Relaxed surfaces of Ga2Se3O12 (R-3)

Miller indices refer to the conventional cell with roughly a = 8.4 Å, c = 22.6 Å. A slab's termination, or an adsorbate's site, needn't be the most stable one. Unless it was free, the lattice is the bulk crystal's, which may come from another functional.

A (01-12) slab (8 Ga, 48 O and 12 Se atoms), relaxed in r2SCAN+rVV10:
68
Lattice="8.3314 0 0 0 8.9523 0 0 0 26.3773" pbc="T T F"
O 3.004 1.906 6.784
O 0.09 6.451 7.465
O 2.782 6.216 7.913
Se 2.889 1.392 8.275
O 1.284 4.111 8.321
Se 1.231 5.795 8.353
O 3.078 8.704 8.424
O 6.974 4.076 8.832
O 5.736 8.047 8.934
O 7.034 1.442 8.957
O 1.36 1.502 8.96
Ga 3.981 7.184 9.05
Ga 0.105 2.856 9.139
O 4.752 5.39 9.172
O 4.009 2.157 9.262
Se 6.564 0.17 9.888
Se 5.992 4.71 9.996
O 1.182 6.19 9.975
O 7.908 8.416 10.502
O 6.746 5.85 10.893
O 3.664 7.147 10.908
O 0.092 3.127 11.012
O 5.613 0.699 11.131
O 5.49 3.582 11.083
Ga 4.204 2.127 11.159
O 2.839 0.751 11.381
O 2.753 3.505 11.382
Ga 0.065 6.744 11.419
Se 1.27 3.681 12.05
Se 2.965 8.182 11.996
O 1.027 5.266 12.38
O 1.434 7.776 12.389
O 7.247 7.324 12.937
O 4.36 2.098 13.107
O 3.972 8.053 13.27
O 1.084 2.827 13.44
O 6.898 2.375 13.988
O 7.304 4.886 13.998
Se 7.062 6.471 14.328
Se 5.367 1.969 14.381
O 5.492 0.448 14.996
Ga 8.266 3.407 14.959
O 5.578 6.646 14.995
O 2.719 0.5 15.247
Ga 4.127 8.024 15.218
O 2.842 6.569 15.294
O 8.239 7.024 15.365
O 4.668 3.004 15.469
O 1.585 4.301 15.484
O 0.423 1.735 15.875
O 7.149 3.961 16.403
Se 2.339 5.441 16.381
Se 1.767 1.029 16.49
O 4.323 7.995 17.115
O 3.579 4.761 17.205
Ga 8.227 7.295 17.238
Ga 4.35 2.967 17.328
O 2.596 2.104 17.443
O 6.971 8.649 17.417
O 1.298 8.709 17.42
O 1.357 6.075 17.546
O 5.253 1.448 17.954
Se 7.1 4.356 18.024
O 7.047 6.04 18.056
Se 5.443 8.759 18.102
O 5.55 3.935 18.464
O 8.241 3.7 18.912
O 5.328 8.245 19.594

A (10-14) slab (12 Ga, 72 O and 18 Se atoms), relaxed in r2SCAN+rVV10:
102
Lattice="8.3314 0 0 0 12.2293 0 0 0 27.3043" pbc="T T F"
O 6.523 8.316 6.836
O 3.825 1.002 6.856
O 4.106 3.671 7.037
O 4.289 9.838 7.022
O 1.645 2.56 7.401
O 4.103 7.196 7.355
Se 5.168 8.511 7.627
Se 3.197 2.37 7.662
Ga 3.911 11.55 7.709
Ga 4.313 5.393 7.823
O 6.069 5.287 8.295
O 2.196 11.335 8.269
O 6.864 2.639 8.393
O 0.223 9.518 8.609
O 5.364 11.923 8.781
O 2.866 5.209 8.966
O 3.609 2.1 9.242
Se 6.63 3.971 9.224
O 5.388 8.715 9.268
Se 1.533 10.123 9.261
O 2.719 8.965 9.482
O 7.955 4.655 9.91
O 5.469 3.861 10.419
Se 5.489 11.799 10.434
Se 2.874 5.661 10.578
O 6.977 11.168 10.606
O 1.39 10.984 10.664
O 4.053 6.785 10.784
Ga 4.141 8.807 10.788
O 1.394 6.226 10.952
O 4.294 10.804 10.975
O 5.376 1.042 11.138
Ga 4.155 2.621 11.057
O 3.132 4.298 11.445
O 7.235 6.676 11.425
O 2.675 1.508 11.685
O 0.575 3.217 11.689
Ga 8.299 5.072 11.783
O 8.257 9.069 11.869
O 0.121 0.727 12.029
Ga 0.009 11.026 11.981
O 5.574 8.649 12.129
O 2.843 8.825 12.238
Se 7.077 8.022 12.339
Se 1.225 1.882 12.365
O 6.698 4.641 12.825
O 4.618 2.864 12.959
O 1.401 10.912 13.341
O 6.88 11.054 13.312
O 1.087 5.472 13.373
Se 2.396 9.62 13.6
Se 5.935 3.487 13.704
O 7.245 7.635 13.931
O 1.452 2.053 13.992
O 6.93 2.195 13.963
O 3.713 10.243 14.345
O 1.634 8.466 14.479
Se 7.106 11.225 14.939
Se 1.254 5.085 14.966
O 5.488 4.282 15.066
O 2.757 4.458 15.175
O 8.211 0.151 15.275
Ga 8.322 2.081 15.323
O 0.075 4.038 15.435
Ga 0.033 8.035 15.521
O 7.756 9.89 15.615
O 5.656 11.599 15.619
O 1.096 6.43 15.88
O 5.199 8.809 15.859
Ga 4.177 10.486 16.247
O 2.955 12.064 16.167
O 4.037 2.303 16.329
O 6.937 6.881 16.352
Ga 4.19 4.3 16.516
O 4.279 6.322 16.52
O 6.941 2.123 16.64
O 1.354 1.939 16.698
Se 5.457 7.446 16.726
Se 2.843 1.308 16.87
O 2.863 9.246 16.885
O 0.376 8.452 17.394
O 5.612 4.142 17.822
Se 6.798 2.984 18.043
O 2.943 4.392 18.036
Se 1.702 9.136 18.08
O 4.723 11.007 18.062
O 5.465 7.897 18.338
O 2.967 1.183 18.523
O 8.109 3.589 18.695
O 1.467 10.468 18.912
O 6.135 1.772 19.035
O 2.262 7.82 19.009
Ga 4.019 7.714 19.481
Ga 4.42 1.557 19.596
Se 5.135 10.736 19.642
Se 3.163 4.595 19.678
O 4.228 5.911 19.949
O 6.687 10.547 19.904
O 4.042 3.269 20.282
O 4.226 9.435 20.267
O 4.506 12.105 20.448
O 1.808 4.791 20.468

A (0001) slab (8 Ga, 48 O and 12 Se atoms), relaxed in r2SCAN+rVV10:
68
Lattice="8.3314 0 0 -4.1657 7.2152 0 0 0 30.1495" pbc="T T F"
O 1.746 0.237 7.945
O 7.253 1.394 7.945
O 3.498 5.584 7.945
Ga 0 0 8.566
O -1.283 3.831 9.257
O 1.489 4.189 9.257
O -0.206 6.411 9.257
Se 2.639 0.056 9.374
Se 6.963 2.258 9.374
Se 2.895 4.901 9.374
O 2.785 1.606 9.919
O 5.548 1.609 9.919
O 4.164 4.001 9.919
O -0.108 1.5 10.255
O 2.921 6.371 10.255
O -2.812 6.559 10.255
Ga 4.166 2.405 10.975
Ga 0 0 11.59
O 4.183 0.798 12.111
O 2.766 3.194 12.111
O 5.549 3.223 12.111
O 6.881 0.7 12.67
O 1.332 0.906 12.67
O 4.285 5.609 12.67
Se 5.356 0.309 13.153
Se 1.755 2.422 13.153
Se 5.385 4.484 13.153
O 0.419 3.353 13.279
O -1.471 5.176 13.279
O 1.052 5.902 13.279
Ga 0 4.81 14.541
O 5.157 1.029 14.616
O 2.478 2.234 14.616
O 4.862 3.952 14.616
O -0.696 3.263 15.534
O 1.688 4.981 15.534
O -0.992 6.186 15.534
Ga 4.166 2.405 15.608
O 3.113 1.314 16.87
O 5.637 2.039 16.87
O 3.747 3.862 16.87
Se -1.22 2.731 16.997
Se 2.41 4.793 16.997
Se -1.191 6.906 16.997
O -0.119 1.606 17.48
O 2.834 6.309 17.48
O -2.715 6.515 17.48
O -1.383 3.992 18.038
O 1.4 4.022 18.038
O -0.017 6.417 18.038
Ga 0 0 18.56
Ga 0 4.81 19.175
O 6.978 0.656 19.895
O 1.245 0.844 19.895
O 4.274 5.715 19.895
O 0.002 3.215 20.23
O -1.383 5.606 20.23
O 1.381 5.61 20.23
Se 1.271 2.314 20.775
Se -2.797 4.958 20.775
Se 1.526 7.159 20.775
O 4.372 0.804 20.892
O 2.676 3.027 20.892
O 5.449 3.384 20.892
Ga 0 0 21.584
O 0.668 1.631 22.205
O -3.087 5.822 22.205
O 2.42 6.978 22.205

A (01-12) slab (12 Ga, 72 O and 18 Se atoms), relaxed in r2SCAN+rVV10 with the first 40 atoms held:
102
Lattice="8.3314 0 0 0 8.9523 0 0 0 32.4625" pbc="T T F"
O 1.473 7.698 12.432
O 7.285 7.301 13.055
O 4.078 7.878 13.07
O 4.254 2.274 13.307
O 1.046 2.85 13.322
O 6.858 2.453 13.946
O 7.414 4.917 14.285
Se 5.381 1.992 14.468
Se 7.142 6.52 14.483
O 5.52 0.404 14.888
Ga 0 3.316 14.919
O 2.738 0.336 14.995
O 5.6 6.625 15.037
Ga 4.166 7.947 15.018
O 2.82 6.543 15.166
O 1.667 4.219 15.38
O 0.427 1.48 15.474
O 8.258 7.199 15.489
O 4.916 2.909 15.742
Se 1.761 0.885 16.205
Se 2.404 5.389 16.258
O 7.582 3.366 16.72
O 3.739 4.795 16.989
O 4.239 8.027 16.974
O 2.498 2.055 17.082
O 1.346 8.684 17.297
Ga 0 7.28 17.444
O 6.897 8.602 17.426
Ga 4.166 2.959 17.543
O 1.428 5.939 17.467
O 6.977 5.871 17.574
Se 7.116 4.282 17.995
Se 5.355 8.707 17.98
O 5.083 1.357 18.178
O 5.639 3.821 18.517
O 3.119 3.424 19.14
O 8.243 4.001 19.156
O 0.088 7.349 19.392
O 5.212 7.926 19.407
O 2.693 7.529 20.031
O 3.065 2.153 6.84
O 0.009 6.553 7.463
O 2.693 6.285 7.892
O 1.199 4.173 8.219
O 3.116 8.801 8.237
Se 2.92 1.502 8.275
Se 1.142 5.856 8.33
O 6.918 4.135 8.845
O 1.378 1.569 8.948
Ga 3.947 7.271 8.94
O 7.026 1.485 8.994
O 5.713 8.13 9.014
Ga 0.076 2.908 9.082
O 4.715 5.466 9.129
O 4.026 2.145 9.353
Se 6.538 0.251 9.965
Se 5.932 4.788 9.996
O 1.056 6.154 9.968
O 7.875 8.489 10.601
O 3.497 7.204 10.736
O 0.055 3.187 10.939
O 6.663 5.942 10.903
O 5.428 3.682 11.111
O 5.61 0.804 11.222
Ga 4.17 2.204 11.281
O 2.723 3.588 11.334
O 2.816 0.802 11.482
Ga 0.004 6.782 11.45
Se 2.945 8.178 11.939
Se 1.222 3.74 11.976
O 0.916 5.29 12.378
O 3.25 0.985 20.085
Se 2.944 2.535 20.486
Se 1.221 7.049 20.523
O 1.35 5.473 20.981
Ga 4.162 8.445 21.012
O 1.443 2.687 21.128
Ga 8.327 4.07 21.181
O 6.887 5.471 21.24
O 7.069 2.593 21.352
O 4.111 3.087 21.524
O 5.834 0.332 21.559
O 0.668 8.022 21.726
O 4.622 6.738 21.862
O 3.11 0.12 22.494
Se 6.565 1.486 22.466
Se 5.959 6.023 22.497
O 0.139 4.129 23.109
O 7.782 0.809 23.333
Ga 4.09 3.367 23.38
O 6.784 7.097 23.449
O 2.787 4.705 23.514
O 5.471 4.79 23.469
Ga 0.219 7.955 23.523
O 5.579 2.139 23.618
Se 3.023 0.419 24.132
O 2.967 2.102 24.243
Se 1.245 4.772 24.188
O 1.05 6.426 24.225
O 1.473 8.942 24.571
O 4.156 8.674 25
O 1.101 4.121 25.622
